Relaxed surfaces of Na2W2O7 (Cmce)

Miller indices refer to the conventional cell with roughly a = 7.2 Å, b = 11.9 Å, c = 14.7 Å. A slab's termination, or an adsorbate's site, needn't be the most stable one. Unless it was free, the lattice is the bulk crystal's, which may come from another functional.

A (010) slab (16 Na, 56 O and 16 W atoms), relaxed in r2SCAN:
88
Lattice="7.2149 0 0 0 14.7348 0 0 0 29.716" pbc="T T F"
O 3.607 7.904 7.524
O 0 14.198 7.524
W 3.607 8.683 9.063
W 0 13.42 9.063
O 2.148 9.693 9.315
O 5.066 9.693 9.315
O 1.459 12.41 9.315
O 5.756 12.41 9.315
Na 0 2.113 10.115
Na 3.607 5.254 10.115
O 3.607 7.386 10.333
O 0 14.716 10.333
O 0 10.561 10.647
O 3.607 11.541 10.647
W 1.804 11.051 10.967
W 5.411 11.051 10.967
O 1.519 2.365 11.808
O 5.695 2.365 11.808
O 2.088 5.002 11.808
O 5.127 5.002 11.808
Na 1.938 7.507 11.94
Na 5.277 7.507 11.94
Na 1.67 14.595 11.94
Na 5.545 14.595 11.94
O 2.147 9.74 12.098
O 5.068 9.74 12.098
O 1.461 12.362 12.098
O 5.754 12.362 12.098
W 1.804 3.684 12.926
W 5.411 3.684 12.926
O 0 7.808 13.272
O 3.607 14.294 13.272
O 3.607 3.246 13.353
O 0 4.122 13.353
O 0 0.025 13.64
O 3.607 7.342 13.64
Na 3.607 9.724 13.879
Na 0 12.378 13.879
O 1.455 2.301 14.637
O 5.76 2.301 14.637
O 2.153 5.067 14.637
O 5.062 5.067 14.637
W 0 8.631 14.822
W 3.607 13.471 14.822
W 0 1.264 14.894
W 3.607 6.104 14.894
O 1.455 9.668 15.079
O 5.76 9.668 15.079
O 2.153 12.434 15.079
O 5.062 12.434 15.079
Na 3.607 2.356 15.837
Na 0 5.011 15.837
O 0 7.392 16.076
O 3.607 14.71 16.076
O 0 0.441 16.444
O 3.607 6.926 16.444
O 3.607 10.613 16.363
O 0 11.489 16.363
W 1.804 11.051 16.79
W 5.411 11.051 16.79
O 2.147 2.372 17.618
O 5.068 2.372 17.618
O 1.461 4.995 17.618
O 5.754 4.995 17.618
Na 1.938 0.14 17.776
Na 5.277 0.14 17.776
Na 1.67 7.228 17.776
Na 5.545 7.228 17.776
O 1.519 9.733 17.908
O 5.695 9.733 17.908
O 2.088 12.369 17.908
O 5.127 12.369 17.908
W 1.804 3.684 18.749
W 5.411 3.684 18.749
O 0 3.194 19.069
O 3.607 4.174 19.069
O 3.607 0.019 19.383
O 0 7.349 19.383
Na 0 9.48 19.601
Na 3.607 12.622 19.601
O 2.148 2.325 20.402
O 5.066 2.325 20.402
O 1.459 5.042 20.402
O 5.756 5.042 20.402
W 3.607 1.315 20.653
W 0 6.052 20.653
O 3.607 0.536 22.192
O 0 6.831 22.192
